Relaxed surfaces of TiTeFe (F-43m)

Miller indices refer to the conventional cell with roughly a = 5.8 Å. A slab's termination, or an adsorbate's site, needn't be the most stable one. Unless it was free, the lattice is the bulk crystal's, which may come from another functional.

A (111) slab (5 Fe, 5 Te and 5 Ti atoms), relaxed in r2SCAN with the first 7 atoms held:
15
Lattice="4.132 0 0 -2.066 3.5784 0 0 0 29.882" pbc="T T F"
Fe 0 0 11.567
Ti 0 2.386 12.411
Te 0 0 14.098
Fe 0 2.386 14.941
Ti 2.066 1.193 15.784
Te 0 2.386 17.471
Fe 2.066 1.193 18.315
Te 0 2.386 7.396
Fe 2.066 1.193 8.222
Ti 0 0 9.018
Te 2.066 1.193 10.735
Ti 0 0 19.161
Te 2.066 1.193 20.862
Fe 0 0 21.647
Ti 0 2.386 22.453

A (110) slab (8 Fe, 8 Te and 8 Ti atoms), relaxed in r2SCAN:
24
Lattice="4.132 0 0 0 5.8436 0 0 0 29.1621" pbc="T T F"
Te 0 3.058 7.139
Ti 0 0.106 7.533
Fe 2.066 1.509 7.571
Ti 2.066 2.825 9.344
Fe 0 4.415 9.387
Te 2.066 5.78 9.478
Fe 2.066 1.43 11.505
Te 0 2.9 11.458
Ti 0 5.825 11.499
Ti 2.066 2.893 13.536
Fe 0 4.354 13.539
Te 2.066 5.812 13.562
Fe 2.066 1.432 15.623
Te 0 2.89 15.6
Ti 0 5.814 15.626
Ti 2.066 2.903 17.663
Fe 0 4.351 17.657
Te 2.066 5.822 17.704
Te 0 2.858 19.684
Fe 2.066 1.494 19.775
Ti 0 5.747 19.818
Ti 2.066 3.027 21.629
Fe 0 4.431 21.591
Te 2.066 0.136 22.023

A (331) slab (10 Fe, 10 Te and 10 Ti atoms), relaxed in r2SCAN with the first 12 atoms held:
30
Lattice="4.132 0 0 2.066 9.0055 0 0 0 27.4357" pbc="T T F"
Te 4.132 3.792 11.372
Fe 2.066 2.37 11.707
Ti 4.132 0.948 12.042
Te 2.066 7.11 12.712
Fe 4.132 5.688 13.048
Ti 2.066 4.266 13.383
Te 2.066 1.422 14.053
Fe 0 0 14.388
Ti 4.132 7.584 14.723
Te 4.132 4.74 15.394
Fe 2.066 3.318 15.729
Ti 4.132 1.896 16.064
Te 4.132 2.777 7.309
Fe 2.066 1.438 7.859
Ti 4.132 0.019 8.167
Te 2.066 6.179 8.584
Fe 4.132 4.719 9.024
Ti 2.066 3.291 9.322
Te 2.066 0.45 10.097
Fe 2.066 8.079 10.35
Ti 4.132 6.587 10.645
Te 2.066 8.026 16.744
Fe 4.132 6.672 17.101
Ti 2.066 5.158 17.482
Te 2.066 2.309 18.026
Fe 4.132 0.969 18.352
Ti 4.132 8.538 18.728
Fe 2.066 4.201 19.548
Te 4.132 5.794 19.588
Ti 4.132 2.837 19.873

A (100) slab (10 Fe, 10 Te and 10 Ti atoms), relaxed in r2SCAN:
30
Lattice="5.8436 0 0 0 5.8436 0 0 0 29.3089" pbc="T T F"
Fe 1.461 4.383 7.75
Te 3.081 0.16 8.687
Te 5.684 2.762 8.687
Ti 2.743 3.1 8.919
Ti 0.179 5.665 8.919
Fe 1.461 1.461 10.297
Fe 4.383 4.383 10.297
Ti 0.006 2.928 11.681
Ti 2.916 5.838 11.681
Te 5.838 0.006 11.767
Te 2.928 2.916 11.767
Fe 4.383 1.461 13.195
Fe 1.461 4.383 13.194
Ti 0.001 0 14.654
Te 2.922 0 14.654
Ti 2.921 2.922 14.654
Te 5.843 2.922 14.654
Fe 1.461 1.461 16.115
Fe 4.383 4.383 16.114
Te 2.928 2.928 17.542
Te 5.838 5.838 17.542
Ti 2.916 0.006 17.628
Ti 0.006 2.916 17.628
Fe 4.383 1.461 19.012
Fe 1.461 4.383 19.012
Ti 0.179 0.179 20.39
Ti 2.743 2.743 20.39
Te 5.684 3.082 20.622
Te 3.081 5.684 20.622
Fe 1.461 1.461 21.559
